Relaxed surfaces of HgPd4Ag3 (C2/m)

Miller indices refer to the conventional cell with roughly a = 9.8 Å, b = 5.7 Å, c = 5.6 Å, beta = 124.2°. A slab's termination, or an adsorbate's site, needn't be the most stable one. Unless it was free, the lattice is the bulk crystal's, which may come from another functional.

A (110) slab (6 Ag, 2 Hg and 8 Pd atoms), relaxed in RPBE with the first 8 atoms held:
16
Lattice="5.7569 0 0 2.8273 5.0916 0 0 0 21.5331" pbc="T T F"
Ag 4.326 4.173 5.839
Ag 2.871 1.636 5.931
Pd 5.765 1.642 6.021
Pd 7.172 4.173 6.043
Hg 0 0 8.328
Pd 2.878 0 8.328
Pd 1.414 2.546 8.328
Ag 4.292 2.546 8.328
Pd 1.416 0.925 10.671
Ag 4.268 0.901 10.728
Pd 2.811 3.431 10.694
Ag 5.709 3.455 10.679
Pd 4.224 4.375 12.938
Pd 5.707 1.804 13.002
Ag 7.12 4.351 13.144
Hg 2.813 1.815 13.248

A (110) slab with O added as an adsorbate (6 Ag, 2 Hg, 1 O and 8 Pd atoms), relaxed in RPBE with the first 8 atoms held:
17
Lattice="5.7569 0 0 2.8273 5.0916 0 0 0 21.5331" pbc="T T F"
Hg 2.809 1.814 5.787
Ag 7.117 4.354 5.886
Pd 5.699 1.799 6.014
Pd 4.222 4.369 6.058
Pd 1.414 0.91 8.328
Ag 4.292 0.91 8.328
Pd 2.827 3.455 8.328
Ag 5.706 3.455 8.328
Pd 2.842 0.011 10.689
Hg 5.742 0.003 10.673
Pd 7.13 2.549 10.714
Ag 4.237 2.557 10.71
Pd 5.67 1.72 13.03
Pd 7.048 4.198 12.994
Ag 2.694 1.731 13.136
Ag 4.222 4.223 13.136
O 4.369 0.705 14.197

A (110) slab with O added as an adsorbate (6 Ag, 2 Hg, 1 O and 8 Pd atoms), relaxed in RPBE with the first 8 atoms held:
17
Lattice="5.7569 0 0 2.8273 5.0916 0 0 0 21.5331" pbc="T T F"
Hg 2.809 1.814 5.787
Ag 7.117 4.354 5.886
Pd 5.699 1.799 6.014
Pd 4.222 4.369 6.058
Pd 1.414 0.91 8.328
Ag 4.292 0.91 8.328
Pd 2.827 3.455 8.328
Ag 5.706 3.455 8.328
Pd 7.149 2.54 10.672
Ag 4.281 2.562 10.736
Hg 2.843 5.083 10.669
Pd 5.695 5.076 10.711
Pd 5.777 1.67 13.048
Pd 7.144 4.125 12.994
Ag 2.851 1.628 13.06
Ag 4.381 4.129 13.31
O 5.522 0.053 14.229

A (110) slab with OH added as an adsorbate (6 Ag, 1 H, 2 Hg, 1 O and 8 Pd atoms), relaxed in RPBE with the first 8 atoms held:
18
Lattice="5.7569 0 0 2.8273 5.0916 0 0 0 21.5331" pbc="T T F"
Hg 2.809 1.814 5.787
Ag 7.117 4.354 5.886
Pd 5.699 1.799 6.014
Pd 4.222 4.369 6.058
Pd 1.414 0.91 8.328
Ag 4.292 0.91 8.328
Pd 2.827 3.455 8.328
Ag 5.706 3.455 8.328
Ag 4.261 2.546 10.701
Pd 7.111 2.564 10.708
Hg 2.834 5.086 10.696
Pd 5.692 5.082 10.683
Ag 2.868 1.625 13.026
Pd 7.219 4.124 13.027
Pd 5.801 1.625 13.055
Ag 4.406 4.122 13.138
O 5.161 0.261 14.65
H 4.437 0.623 15.188

A (110) slab with OH added as an adsorbate (6 Ag, 1 H, 2 Hg, 1 O and 8 Pd atoms), relaxed in RPBE with the first 8 atoms held:
18
Lattice="5.7569 0 0 2.8273 5.0916 0 0 0 21.5331" pbc="T T F"
Hg 2.809 1.814 5.787
Ag 7.117 4.354 5.886
Pd 5.699 1.799 6.014
Pd 4.222 4.369 6.058
Pd 1.414 0.91 8.328
Ag 4.292 0.91 8.328
Pd 2.827 3.455 8.328
Ag 5.706 3.455 8.328
Ag 4.247 2.534 10.699
Pd 7.101 2.556 10.72
Pd 5.679 5.079 10.677
Hg 8.574 5.079 10.696
Ag 2.863 1.613 13.046
Pd 7.225 4.101 13.032
Pd 5.805 1.598 13.059
Ag 4.4 4.112 13.112
O 4.844 0.41 14.646
H 5.53 0.043 15.23
